Relaxed structures from a DFT study of the gas-phase reaction SiCl3(CH2CH2CH3) + cyclo[CH2SiH2CH2SiH2] → SiCl2(CH2CH2CH3)(CH2SiH2CH2SiH2Cl); second reactant: a molecular model of a carbosilane ring of two Si, surface modeled: a low-k organosilicate

They can include metastable forms and fragments. Learned potentials proposed many of the starting structures.

A free molecule (5 C, 3 Cl, 15 H and 3 Si atoms, singlet), relaxed in ωB97X-D3(BJ):
26
pbc="F F F"
C 0.983 -2.333 3.593
H 1.574 -1.455 3.902
H 1.688 -3.097 3.228
H 0.486 -2.736 4.49
C -0.034 -1.962 2.514
H -0.748 -1.223 2.916
H -0.633 -2.848 2.247
C 0.621 -1.393 1.249
H 1.328 -2.126 0.818
H 1.216 -0.495 1.492
Si -0.561 -0.923 -0.096
Cl -1.891 0.464 0.657
Cl -1.672 -2.574 -0.616
C 0.26 -0.234 -1.594
H -0.445 -0.236 -2.439
H 1.075 -0.929 -1.859
Si 0.994 1.481 -1.386
H 2.02 1.702 -2.437
H 1.679 1.553 -0.065
C -0.295 2.834 -1.494
H -0.816 2.925 -0.527
H 0.222 3.787 -1.692
Si -1.575 2.559 -2.802
H -2.466 1.426 -2.463
H -2.385 3.77 -3.069
Cl -0.625 2.063 -4.569
